Relaxed surfaces of Mg2Ti3O8 (P63mc)

Miller indices refer to the conventional cell with roughly a = 6.0 Å, c = 9.5 Å. A slab's termination, or an adsorbate's site, needn't be the most stable one. Unless it was free, the lattice is the bulk crystal's, which may come from another functional.

A (11-24) slab (16 Mg, 64 O and 24 Ti atoms), relaxed in r2SCAN with the first 42 atoms held:
104
Lattice="10.2458 0 0 0 15.0736 0 0 0 22.0367" pbc="T T F"
O 7.588 2.472 8.385
O 2.658 10.009 8.385
Mg 3.415 1.152 8.83
Mg 6.831 8.688 8.83
O 6.797 5.043 8.986
O 3.449 12.58 8.986
O 1.708 5.126 9.09
O 8.538 12.663 9.09
O 5.316 1.443 9.198
Ti 0.834 3.284 9.199
Ti 5.957 3.338 9.157
O 4.93 8.979 9.198
Ti 9.412 10.821 9.199
Ti 4.289 10.875 9.157
O 0 1.527 9.305
O 0 9.064 9.305
O 4.286 3.906 9.884
O 9.409 3.86 9.92
Mg 8.538 5.748 9.879
O 0.837 11.397 9.92
O 5.96 11.442 9.884
Mg 1.708 13.285 9.879
O 7.588 0.413 10.011
O 2.658 7.95 10.011
Ti 8.578 2.15 10.095
Ti 1.668 9.687 10.095
O 2.465 0.151 10.218
O 7.781 7.687 10.218
Mg 1.708 6.367 10.662
Mg 8.538 13.904 10.662
O 1.674 2.722 10.819
O 8.572 10.259 10.819
O 6.831 2.804 10.923
O 3.415 10.341 10.923
Ti 0.834 1.017 10.99
Ti 5.957 0.963 11.032
O 10.053 6.658 11.031
Ti 4.289 8.5 11.032
Ti 9.412 8.553 10.99
O 0.193 14.195 11.031
O 5.123 6.743 11.138
O 5.123 14.28 11.138
O 10.037 6.284 5.618
O 1.538 0.911 5.726
O 2.856 12.829 6.185
O 7.464 5.046 6.289
Mg 1.633 2.73 6.395
O 2.432 4.648 6.533
Ti 8.515 6.517 6.524
O 7.784 12.412 6.602
Ti 1.986 14.499 6.551
Ti 0.983 5.808 7.064
O 1.779 7.282 7.254
O 6.912 7.355 7.261
O 8.65 14.88 7.3
O 0.171 3.545 7.376
O 5.075 11.383 7.426
Ti 9.218 13.242 7.409
O 3.518 14.961 7.406
O 5.153 3.885 7.476
Mg 8.56 3.88 7.497
Ti 5.984 5.712 7.502
O 10.106 11.371 7.48
Mg 1.758 11.563 7.462
Ti 4.318 13.194 7.465
O 4.296 6.246 7.943
O 0.942 13.733 7.867
O 5.932 13.807 7.918
O 9.342 5.952 8.012
Ti 6.852 11.841 8.038
Mg 6.976 0.436 8.115
O 2.496 2.706 8.2
Ti 3.393 4.489 8.182
Mg 3.33 8.055 8.18
O 7.751 10.261 8.224
O 0.822 9.182 11.644
Mg 6.841 10.993 11.602
Mg 3.396 3.579 11.682
O 9.382 1.539 11.758
O 4.304 1.588 11.81
O 5.961 9.158 11.806
O 7.761 5.522 11.86
O 2.675 5.42 11.992
O 7.578 12.969 12.038
Ti 6.773 7.498 12.128
Ti 3.526 15.02 12.148
Mg 6.535 4.183 12.346
O 2.357 12.963 12.271
Mg 3.57 11.475 12.459
O 3.535 7.998 12.603
O 1.672 0.465 12.728
O 6.797 0.454 12.665
Ti 4.21 6.186 12.677
Ti 9.286 6.16 12.729
Ti 5.971 13.572 12.654
O 8.548 7.962 12.759
O 5.374 11.884 12.846
Ti 0.83 13.903 12.773
O 4.779 4.365 12.888
Mg 8.603 0.523 13.249
O 5.925 6.8 13.515
O 4.391 14.42 13.544
O 9.859 5.169 13.918
O 9.739 14.176 13.865

A (11-24) slab (16 Mg, 64 O and 24 Ti atoms), relaxed in r2SCAN with the first 29 atoms held:
104
Lattice="10.2458 0 0 0 15.0736 0 0 0 22.0367" pbc="T T F"
O 9.859 5.169 5.618
O 9.739 14.176 5.672
O 5.925 6.8 6.022
O 4.391 14.42 5.992
Mg 8.603 0.523 6.288
O 4.779 4.365 6.649
O 5.374 11.884 6.691
O 1.672 0.465 6.809
Ti 9.286 6.16 6.807
O 8.548 7.962 6.778
Ti 0.83 13.903 6.764
O 6.797 0.454 6.872
Ti 4.21 6.186 6.86
O 3.535 7.998 6.933
Ti 5.971 13.572 6.882
Mg 3.57 11.475 7.077
Mg 6.535 4.183 7.19
O 2.357 12.963 7.266
Ti 6.773 7.498 7.408
Ti 3.526 15.02 7.389
O 2.675 5.42 7.545
O 7.578 12.969 7.498
O 4.304 1.588 7.727
O 7.761 5.522 7.677
O 5.961 9.158 7.731
O 9.382 1.539 7.779
Mg 3.396 3.579 7.855
O 0.822 9.182 7.893
Mg 6.841 10.993 7.935
Ti 6.006 0.959 8.434
O 5.128 6.761 8.435
Ti 4.255 8.504 8.449
Ti 9.331 8.704 8.444
O 5.082 14.279 8.407
Ti 0.935 1.112 8.549
O 10.139 6.556 8.452
O 0.146 14.07 8.453
O 6.81 2.772 8.592
O 8.583 10.323 8.638
O 1.726 2.724 8.71
O 3.422 10.372 8.672
Mg 1.727 6.332 8.926
Mg 8.526 13.697 9.011
O 2.424 0.042 9.21
O 7.817 7.697 9.302
Ti 8.604 2.072 9.443
Mg 1.854 13.145 9.36
O 7.616 0.347 9.454
O 2.656 7.948 9.521
Ti 1.605 9.639 9.467
Mg 8.578 5.844 9.562
O 4.287 3.855 9.717
O 5.883 11.486 9.733
O 9.362 3.836 9.765
O 0.89 11.437 9.81
O 0.024 1.481 10.182
O 5.337 1.381 10.343
O 10.197 9.024 10.257
Ti 5.847 3.194 10.412
Mg 3.396 1.162 10.496
Ti 0.853 3.348 10.485
O 6.898 4.975 10.538
O 4.946 8.959 10.468
Ti 4.365 10.776 10.472
O 1.75 5.062 10.553
O 8.549 12.622 10.638
Mg 6.843 8.592 10.72
Ti 9.394 10.714 10.679
O 3.228 12.516 10.743
O 7.583 2.371 11.129
O 2.663 9.967 11.251
O 7.68 10.223 11.344
Mg 7.004 0.41 11.386
O 2.492 2.665 11.368
Mg 3.334 8.053 11.388
Ti 3.439 4.477 11.492
O 9.408 5.988 11.534
O 4.327 6.192 11.597
Ti 6.824 11.89 11.633
O 5.98 13.797 11.626
Mg 8.551 3.912 11.803
Mg 1.679 11.59 11.822
O 3.318 14.949 11.915
Ti 6.065 5.65 11.983
O 5.176 3.833 12.101
Ti 4.305 13.292 12.093
O 0.173 3.526 12.222
O 10.079 11.129 12.235
O 5.077 11.419 12.175
O 1.815 7.253 12.332
O 6.951 7.301 12.27
O 8.641 14.861 12.284
Ti 9.214 13.252 12.365
Ti 0.995 5.807 12.547
O 0.898 13.474 12.531
Ti 8.541 6.474 13.028
O 2.46 4.621 13.086
O 7.769 12.366 13.097
Mg 1.688 2.729 13.221
O 7.513 4.989 13.193
Ti 2.186 14.568 13.301
O 3.464 13.279 13.737
O 10.055 6.262 13.964
O 1.795 1.025 14.061

A (11-24) slab with H2O added as an adsorbate (2 H, 16 Mg, 65 O and 24 Ti atoms), relaxed in r2SCAN with the first 35 atoms held:
107
Lattice="10.2458 0 0 0 15.0736 0 0 0 22.0367" pbc="T T F"
O 10.037 6.284 5.618
O 1.538 0.911 5.726
O 2.856 12.829 6.185
O 7.464 5.046 6.289
Mg 1.633 2.73 6.395
O 2.432 4.648 6.533
Ti 8.515 6.517 6.524
O 7.784 12.412 6.602
Ti 1.986 14.499 6.551
Ti 0.983 5.808 7.064
O 1.779 7.282 7.254
O 6.912 7.355 7.261
O 8.65 14.88 7.3
O 0.171 3.545 7.376
O 5.075 11.383 7.426
Ti 9.218 13.242 7.409
O 3.518 14.961 7.406
O 5.153 3.885 7.476
Mg 8.56 3.88 7.497
Ti 5.984 5.712 7.502
O 10.106 11.371 7.48
Mg 1.758 11.563 7.462
Ti 4.318 13.194 7.465
O 4.296 6.246 7.943
O 0.942 13.733 7.867
O 5.932 13.807 7.918
O 9.342 5.952 8.012
Ti 6.852 11.841 8.038
Mg 6.976 0.436 8.115
O 2.496 2.706 8.2
Ti 3.393 4.489 8.182
Mg 3.33 8.055 8.18
O 7.751 10.261 8.224
O 7.588 2.472 8.385
O 2.658 10.009 8.385
Mg 6.86 8.601 8.845
Mg 3.443 1.136 8.93
O 3.349 12.569 8.916
O 1.729 5.124 9.046
O 6.827 5.078 8.981
Ti 9.443 10.788 9.048
Ti 5.889 3.258 9.123
Ti 0.788 3.399 9.139
O 4.954 8.974 9.099
Ti 4.365 10.763 9.131
O 8.483 12.647 9.077
O 5.349 1.433 9.19
O 10.199 9.078 9.34
O 0.047 1.562 9.351
O 4.293 3.911 9.837
O 9.362 3.895 9.839
O 5.905 11.477 9.838
Mg 8.533 5.802 9.947
O 0.872 11.452 9.914
Mg 1.652 13.364 9.882
O 7.611 0.405 10.06
Ti 8.586 2.082 10.112
O 2.657 7.96 10.089
Ti 1.637 9.71 10.152
O 2.408 0.147 10.281
O 7.864 7.694 10.279
Mg 1.81 6.308 10.697
Mg 8.454 13.816 10.66
O 1.729 2.848 10.849
O 6.839 2.773 10.945
O 8.56 10.339 10.932
O 3.417 10.355 10.936
Ti 0.983 1.219 10.983
Ti 5.954 0.979 11.143
O 5.214 6.781 11.108
Ti 9.35 8.746 11.131
O 0.084 14.2 11.084
O 10.189 6.531 11.159
Ti 4.198 8.486 11.216
O 5.023 14.283 11.177
Mg 6.746 11.037 11.601
O 9.443 1.694 11.732
Mg 3.533 3.511 11.663
O 0.806 9.243 11.713
O 4.284 1.591 11.831
O 5.96 9.167 11.851
O 2.816 5.354 12.013
O 7.853 5.489 11.972
O 7.489 12.892 12.024
Ti 6.758 7.529 12.126
O 2.309 13.155 12.331
Ti 3.47 14.975 12.255
Mg 3.473 11.642 12.373
Mg 6.877 3.883 12.627
Ti 4.399 6.026 12.649
O 6.797 0.408 12.656
Ti 9.315 6.201 12.707
O 3.559 7.9 12.705
Ti 5.939 13.574 12.671
O 1.667 0.6 12.757
O 5.022 4.317 12.813
O 8.606 7.94 12.812
O 5.278 11.897 12.844
Ti 0.671 14.102 12.802
Mg 8.529 1.048 13.369
O 5.973 6.832 13.538
O 4.401 14.451 13.629
O 9.61 14.528 13.864
O 7.956 2.863 13.973
O 9.919 5.149 14.058
H 9.513 4.281 14.216
H 7.596 2.954 14.86

A (11-24) slab with H2O added as an adsorbate (2 H, 16 Mg, 65 O and 24 Ti atoms), relaxed in r2SCAN with the first 29 atoms held:
107
Lattice="10.2458 0 0 0 15.0736 0 0 0 22.0367" pbc="T T F"
O 9.859 5.169 5.618
O 9.739 14.176 5.672
O 5.925 6.8 6.022
O 4.391 14.42 5.992
Mg 8.603 0.523 6.288
O 4.779 4.365 6.649
O 5.374 11.884 6.691
O 1.672 0.465 6.809
Ti 9.286 6.16 6.807
O 8.548 7.962 6.778
Ti 0.83 13.903 6.764
O 6.797 0.454 6.872
Ti 4.21 6.186 6.86
O 3.535 7.998 6.933
Ti 5.971 13.572 6.882
Mg 3.57 11.475 7.077
Mg 6.535 4.183 7.19
O 2.357 12.963 7.266
Ti 6.773 7.498 7.408
Ti 3.526 15.02 7.389
O 2.675 5.42 7.545
O 7.578 12.969 7.498
O 4.304 1.588 7.727
O 7.761 5.522 7.677
O 5.961 9.158 7.731
O 9.382 1.539 7.779
Mg 3.396 3.579 7.855
O 0.822 9.182 7.893
Mg 6.841 10.993 7.935
Ti 6.013 0.966 8.439
O 5.128 6.764 8.438
Ti 4.255 8.501 8.449
Ti 9.332 8.688 8.442
O 5.083 14.272 8.406
Ti 0.926 1.122 8.544
O 10.138 6.573 8.451
O 0.144 14.059 8.453
O 6.815 2.77 8.588
O 1.721 2.728 8.702
O 8.572 10.313 8.672
O 3.417 10.373 8.677
Mg 1.722 6.311 8.937
Mg 8.522 13.704 9.012
O 2.423 0.042 9.208
O 7.819 7.694 9.276
Mg 1.851 13.152 9.355
O 7.615 0.347 9.458
Ti 8.603 2.097 9.455
O 2.644 7.942 9.522
Ti 1.612 9.618 9.46
Mg 8.574 5.841 9.572
O 4.287 3.851 9.718
O 9.364 3.845 9.753
O 0.88 11.437 9.818
O 5.912 11.448 9.762
O 0.021 1.483 10.183
O 5.344 1.376 10.348
O 10.202 9.018 10.254
Ti 5.844 3.206 10.43
Mg 3.398 1.172 10.483
Ti 0.854 3.347 10.494
O 4.918 8.951 10.455
Ti 4.352 10.761 10.482
O 6.919 4.95 10.553
O 1.743 5.06 10.556
Mg 6.819 8.617 10.643
Ti 9.415 10.718 10.647
O 8.551 12.606 10.641
O 3.229 12.508 10.737
O 7.599 2.378 11.139
O 2.664 9.962 11.261
Mg 6.995 0.418 11.38
O 2.465 2.648 11.367
Mg 3.316 8.023 11.403
O 7.701 10.179 11.412
Ti 3.458 4.476 11.512
O 9.411 6.049 11.526
O 4.296 6.178 11.622
Ti 6.812 11.88 11.637
O 5.989 13.777 11.632
Mg 8.52 3.97 11.836
Mg 1.676 11.588 11.814
O 3.314 14.943 11.901
Ti 6.094 5.69 11.995
O 5.162 3.803 12.1
O 6.888 7.323 12.14
Ti 4.299 13.294 12.086
O 0.15 3.544 12.221
O 10.092 11.058 12.243
O 5.072 11.411 12.182
O 8.621 14.846 12.298
O 1.783 7.261 12.362
Ti 9.203 13.248 12.367
Ti 0.986 5.782 12.532
O 0.885 13.448 12.525
H 8.357 9.313 12.811
Ti 8.588 6.618 13.027
O 2.451 4.604 13.09
O 7.775 12.336 13.103
Mg 1.664 2.73 13.218
O 7.476 5.115 13.21
Ti 2.174 14.564 13.281
O 8.849 8.662 13.378
H 9.742 9.027 13.454
O 3.454 13.278 13.726
O 1.772 1.012 14.043
O 10.052 6.153 13.955

A (11-24) slab with H2O added as an adsorbate (2 H, 16 Mg, 65 O and 24 Ti atoms), relaxed in r2SCAN with the first 35 atoms held:
107
Lattice="10.2458 0 0 0 15.0736 0 0 0 22.0367" pbc="T T F"
O 10.037 6.284 5.618
O 1.538 0.911 5.726
O 2.856 12.829 6.185
O 7.464 5.046 6.289
Mg 1.633 2.73 6.395
O 2.432 4.648 6.533
Ti 8.515 6.517 6.524
O 7.784 12.412 6.602
Ti 1.986 14.499 6.551
Ti 0.983 5.808 7.064
O 1.779 7.282 7.254
O 6.912 7.355 7.261
O 8.65 14.88 7.3
O 0.171 3.545 7.376
O 5.075 11.383 7.426
Ti 9.218 13.242 7.409
O 3.518 14.961 7.406
O 5.153 3.885 7.476
Mg 8.56 3.88 7.497
Ti 5.984 5.712 7.502
O 10.106 11.371 7.48
Mg 1.758 11.563 7.462
Ti 4.318 13.194 7.465
O 4.296 6.246 7.943
O 0.942 13.733 7.867
O 5.932 13.807 7.918
O 9.342 5.952 8.012
Ti 6.852 11.841 8.038
Mg 6.976 0.436 8.115
O 2.496 2.706 8.2
Ti 3.393 4.489 8.182
Mg 3.33 8.055 8.18
O 7.751 10.261 8.224
O 7.588 2.472 8.385
O 2.658 10.009 8.385
Mg 6.851 8.617 8.833
Mg 3.441 1.134 8.929
O 3.356 12.573 8.916
O 1.723 5.113 9.042
O 6.823 5.077 8.983
Ti 5.882 3.255 9.099
Ti 0.783 3.396 9.144
O 4.949 8.978 9.113
Ti 9.445 10.77 9.051
O 8.476 12.641 9.06
O 5.349 1.433 9.201
Ti 4.364 10.785 9.159
O 10.224 9.084 9.338
O 0.021 1.556 9.387
O 4.294 3.908 9.843
O 5.918 11.494 9.839
O 9.359 3.892 9.856
O 0.878 11.458 9.901
Mg 1.697 13.335 9.895
Mg 8.558 5.861 9.974
O 7.603 0.416 10.096
Ti 8.582 2.096 10.134
O 2.661 7.975 10.082
Ti 1.647 9.719 10.13
O 2.388 0.158 10.276
O 7.85 7.743 10.261
Mg 8.441 13.784 10.599
Mg 1.755 6.353 10.661
O 1.704 2.831 10.868
O 6.824 2.799 10.946
O 3.435 10.367 10.914
O 8.571 10.367 10.909
Ti 0.971 1.201 11.014
O 10.168 6.647 11.11
O 5.167 6.781 11.118
O 0.062 14.175 11.092
Ti 5.934 1.004 11.167
Ti 4.236 8.503 11.178
Ti 9.331 8.732 11.152
O 5.037 14.313 11.163
Mg 6.768 11.036 11.594
Mg 3.468 3.546 11.669
O 0.81 9.295 11.735
O 4.26 1.602 11.819
O 9.405 1.655 11.795
O 5.951 9.17 11.828
O 7.806 5.592 11.923
O 2.77 5.403 11.966
O 7.497 12.976 12.054
Ti 6.781 7.514 12.152
O 2.391 13.117 12.191
Ti 3.471 14.964 12.223
Mg 6.665 4.158 12.33
Mg 3.415 11.491 12.548
O 6.751 0.481 12.73
Ti 4.302 6.098 12.662
O 3.55 7.954 12.714
Ti 5.889 13.55 12.672
Ti 0.768 13.954 12.748
O 1.654 0.52 12.761
Ti 9.367 6.23 12.764
O 8.563 8.042 12.804
O 5.277 11.884 12.81
O 4.893 4.344 12.859
H 1.613 9.892 13.076
Mg 8.61 0.503 13.164
O 5.945 6.825 13.536
O 4.375 14.431 13.613
O 2.343 10.217 13.674
H 2.852 9.388 13.775
O 10.01 5.268 13.937
O 9.724 14.202 13.895

A (11-24) slab with H2O added as an adsorbate (2 H, 16 Mg, 65 O and 24 Ti atoms), relaxed in r2SCAN with the first 29 atoms held:
107
Lattice="10.2458 0 0 0 15.0736 0 0 0 22.0367" pbc="T T F"
O 9.859 5.169 5.618
O 9.739 14.176 5.672
O 5.925 6.8 6.022
O 4.391 14.42 5.992
Mg 8.603 0.523 6.288
O 4.779 4.365 6.649
O 5.374 11.884 6.691
O 1.672 0.465 6.809
Ti 9.286 6.16 6.807
O 8.548 7.962 6.778
Ti 0.83 13.903 6.764
O 6.797 0.454 6.872
Ti 4.21 6.186 6.86
O 3.535 7.998 6.933
Ti 5.971 13.572 6.882
Mg 3.57 11.475 7.077
Mg 6.535 4.183 7.19
O 2.357 12.963 7.266
Ti 6.773 7.498 7.408
Ti 3.526 15.02 7.389
O 2.675 5.42 7.545
O 7.578 12.969 7.498
O 4.304 1.588 7.727
O 7.761 5.522 7.677
O 5.961 9.158 7.731
O 9.382 1.539 7.779
Mg 3.396 3.579 7.855
O 0.822 9.182 7.893
Mg 6.841 10.993 7.935
Ti 6.017 0.955 8.439
O 10.138 6.589 8.446
O 5.125 6.768 8.436
Ti 4.26 8.499 8.447
Ti 9.324 8.673 8.449
O 5.084 14.274 8.407
Ti 0.931 1.127 8.548
O 0.148 14.063 8.454
O 6.825 2.776 8.591
O 1.728 2.725 8.696
O 8.582 10.317 8.656
O 3.421 10.378 8.681
Mg 1.725 6.344 8.918
Mg 8.528 13.72 8.989
O 2.422 0.043 9.21
O 7.822 7.692 9.302
O 7.615 0.346 9.438
Ti 8.618 2.136 9.443
Mg 1.842 13.155 9.351
O 2.658 7.956 9.527
Ti 1.601 9.638 9.452
O 9.423 3.846 9.597
Mg 8.587 5.8 9.6
O 4.3 3.835 9.7
O 0.88 11.435 9.801
O 5.873 11.498 9.755
O 0.02 1.512 10.197
O 5.352 1.378 10.337
O 10.194 9.033 10.266
Ti 5.879 3.216 10.39
O 6.8 5.02 10.422
Mg 3.404 1.187 10.467
Ti 0.8 3.401 10.464
O 1.771 5.091 10.542
O 4.956 8.966 10.479
Ti 4.331 10.758 10.481
Ti 9.366 10.701 10.632
O 8.507 12.635 10.616
Mg 6.852 8.546 10.756
O 3.198 12.535 10.755
O 7.617 2.368 11.151
Mg 6.96 0.381 11.321
O 2.5 2.682 11.331
O 2.666 9.978 11.257
O 7.661 10.219 11.328
Ti 3.455 4.472 11.45
Mg 3.359 8.041 11.394
O 9.537 6.131 11.457
O 4.356 6.176 11.57
Ti 6.762 11.87 11.59
O 5.933 13.79 11.632
Mg 1.649 11.594 11.802
Ti 6.096 5.599 11.944
O 3.283 14.99 11.924
O 5.203 3.811 12.083
Ti 4.256 13.305 12.105
O 0.176 3.559 12.204
O 10.033 11.192 12.207
O 5.04 11.424 12.186
O 6.995 7.238 12.281
Ti 9.162 13.18 12.336
O 8.571 14.847 12.331
O 1.879 7.298 12.403
Ti 1.047 5.843 12.513
O 0.848 13.505 12.508
Mg 8.553 3.188 12.665
Ti 8.603 6.366 12.937
O 2.499 4.626 13.058
O 7.578 4.861 13.109
O 7.738 12.344 13.079
Mg 1.744 2.767 13.156
H 8.808 0.85 13.322
Ti 2.112 14.6 13.267
O 3.376 13.312 13.739
O 8.93 1.678 13.925
O 10.08 6.161 13.934
O 1.577 1.056 14.012
H 9.819 1.528 14.291

A (11-24) slab with H2O added as an adsorbate (2 H, 16 Mg, 65 O and 24 Ti atoms), relaxed in r2SCAN with the first 35 atoms held:
107
Lattice="10.2458 0 0 0 15.0736 0 0 0 22.0367" pbc="T T F"
O 10.037 6.284 5.618
O 1.538 0.911 5.726
O 2.856 12.829 6.185
O 7.464 5.046 6.289
Mg 1.633 2.73 6.395
O 2.432 4.648 6.533
Ti 8.515 6.517 6.524
O 7.784 12.412 6.602
Ti 1.986 14.499 6.551
Ti 0.983 5.808 7.064
O 1.779 7.282 7.254
O 6.912 7.355 7.261
O 8.65 14.88 7.3
O 0.171 3.545 7.376
O 5.075 11.383 7.426
Ti 9.218 13.242 7.409
O 3.518 14.961 7.406
O 5.153 3.885 7.476
Mg 8.56 3.88 7.497
Ti 5.984 5.712 7.502
O 10.106 11.371 7.48
Mg 1.758 11.563 7.462
Ti 4.318 13.194 7.465
O 4.296 6.246 7.943
O 0.942 13.733 7.867
O 5.932 13.807 7.918
O 9.342 5.952 8.012
Ti 6.852 11.841 8.038
Mg 6.976 0.436 8.115
O 2.496 2.706 8.2
Ti 3.393 4.489 8.182
Mg 3.33 8.055 8.18
O 7.751 10.261 8.224
O 7.588 2.472 8.385
O 2.658 10.009 8.385
Mg 6.86 8.601 8.845
Mg 3.443 1.135 8.929
O 3.349 12.569 8.917
O 1.729 5.124 9.045
O 6.827 5.078 8.981
Ti 9.442 10.789 9.046
Ti 5.889 3.258 9.122
Ti 0.787 3.398 9.139
O 4.954 8.974 9.1
Ti 4.366 10.763 9.13
O 8.483 12.647 9.076
O 5.349 1.433 9.19
O 10.199 9.078 9.339
O 0.047 1.562 9.351
O 4.293 3.911 9.836
O 9.362 3.895 9.84
O 5.905 11.477 9.838
O 0.872 11.451 9.914
Mg 1.652 13.365 9.882
Mg 8.534 5.8 9.95
O 7.611 0.405 10.06
Ti 8.585 2.081 10.113
O 2.658 7.959 10.088
Ti 1.637 9.711 10.151
O 2.408 0.147 10.281
O 7.863 7.69 10.281
Mg 1.811 6.308 10.695
Mg 8.453 13.815 10.66
O 1.729 2.848 10.85
O 6.839 2.772 10.946
O 8.558 10.34 10.929
O 3.416 10.354 10.937
Ti 0.983 1.22 10.983
Ti 5.953 0.978 11.144
O 5.215 6.781 11.107
Ti 9.35 8.748 11.128
O 0.083 14.2 11.084
O 10.19 6.537 11.159
Ti 4.197 8.485 11.216
O 5.021 14.283 11.176
Mg 6.745 11.037 11.601
O 9.443 1.693 11.733
Mg 3.535 3.511 11.662
O 0.805 9.244 11.712
O 4.284 1.591 11.833
O 5.959 9.166 11.851
O 2.817 5.353 12.011
O 7.864 5.484 11.985
O 7.488 12.891 12.023
Ti 6.758 7.529 12.125
O 2.307 13.155 12.331
Ti 3.47 14.975 12.255
Mg 3.472 11.642 12.372
Mg 6.879 3.879 12.632
Ti 4.399 6.025 12.648
O 6.795 0.403 12.653
Ti 9.322 6.213 12.711
O 3.558 7.899 12.704
Ti 5.938 13.572 12.669
O 1.666 0.601 12.757
O 5.023 4.318 12.812
O 8.606 7.945 12.811
O 5.276 11.896 12.843
Ti 0.671 14.102 12.801
Mg 8.525 1.043 13.368
O 5.974 6.832 13.537
O 4.4 14.45 13.628
O 9.609 14.526 13.865
O 7.941 2.848 13.973
O 9.974 5.216 14.083
H 9.61 4.337 14.269
H 7.586 2.939 14.86

A (11-24) slab with NH3 added as an adsorbate (3 H, 16 Mg, 1 N, 64 O and 24 Ti atoms), relaxed in r2SCAN with the first 29 atoms held:
108
Lattice="10.2458 0 0 0 15.0736 0 0 0 22.0367" pbc="T T F"
O 9.859 5.169 5.618
O 9.739 14.176 5.672
O 5.925 6.8 6.022
O 4.391 14.42 5.992
Mg 8.603 0.523 6.288
O 4.779 4.365 6.649
O 5.374 11.884 6.691
O 1.672 0.465 6.809
Ti 9.286 6.16 6.807
O 8.548 7.962 6.778
Ti 0.83 13.903 6.764
O 6.797 0.454 6.872
Ti 4.21 6.186 6.86
O 3.535 7.998 6.933
Ti 5.971 13.572 6.882
Mg 3.57 11.475 7.077
Mg 6.535 4.183 7.19
O 2.357 12.963 7.266
Ti 6.773 7.498 7.408
Ti 3.526 15.02 7.389
O 2.675 5.42 7.545
O 7.578 12.969 7.498
O 4.304 1.588 7.727
O 7.761 5.522 7.677
O 5.961 9.158 7.731
O 9.382 1.539 7.779
Mg 3.396 3.579 7.855
O 0.822 9.182 7.893
Mg 6.841 10.993 7.935
Ti 6.013 0.965 8.439
O 10.139 6.571 8.449
O 5.128 6.763 8.438
Ti 9.332 8.691 8.436
O 5.084 14.275 8.407
Ti 0.925 1.117 8.545
Ti 4.254 8.501 8.451
O 0.146 14.064 8.453
O 6.815 2.772 8.591
O 8.582 10.321 8.645
O 1.721 2.726 8.699
O 3.413 10.371 8.676
Mg 1.723 6.317 8.935
Mg 8.525 13.707 9.008
O 2.425 0.039 9.207
O 7.817 7.698 9.279
Mg 1.85 13.149 9.358
O 7.616 0.349 9.459
Ti 8.606 2.094 9.458
O 2.646 7.943 9.523
Ti 1.606 9.625 9.462
Mg 8.579 5.849 9.574
O 4.293 3.855 9.719
O 5.882 11.477 9.743
O 9.367 3.847 9.757
O 0.88 11.434 9.816
O 0.022 1.48 10.183
O 5.345 1.378 10.348
O 10.191 9.018 10.252
Ti 5.851 3.204 10.426
Mg 3.4 1.163 10.487
Ti 0.863 3.352 10.486
O 4.925 8.955 10.459
Ti 4.346 10.763 10.479
O 6.925 4.953 10.558
O 1.75 5.057 10.555
Ti 9.389 10.712 10.638
O 8.547 12.621 10.639
Mg 6.827 8.6 10.671
O 3.218 12.506 10.749
O 7.604 2.378 11.139
O 2.659 9.957 11.26
O 7.673 10.215 11.334
Mg 7 0.416 11.384
O 2.473 2.645 11.36
Mg 3.315 8.022 11.402
Ti 3.468 4.474 11.51
O 9.415 6.064 11.533
O 4.309 6.176 11.628
Ti 6.808 11.882 11.612
O 5.975 13.788 11.633
Mg 8.532 3.969 11.83
Mg 1.657 11.571 11.813
O 3.302 14.938 11.906
Ti 6.101 5.679 12.004
O 5.172 3.804 12.103
Ti 4.296 13.288 12.094
O 0.159 3.542 12.216
O 6.906 7.316 12.17
O 10.068 11.04 12.24
O 5.071 11.411 12.179
O 8.618 14.843 12.313
O 1.8 7.247 12.382
Ti 9.192 13.239 12.375
Ti 0.999 5.768 12.542
O 0.874 13.427 12.536
Ti 8.594 6.594 13.049
O 2.465 4.59 13.091
O 7.76 12.324 13.101
Mg 1.667 2.717 13.208
O 7.483 5.095 13.222
H 9.359 9.287 13.159
Ti 2.163 14.553 13.282
O 3.449 13.279 13.737
N 8.841 8.661 13.789
O 1.761 1.003 14.045
O 10.065 6.092 13.968
H 7.971 9.156 13.964
H 9.374 8.644 14.653
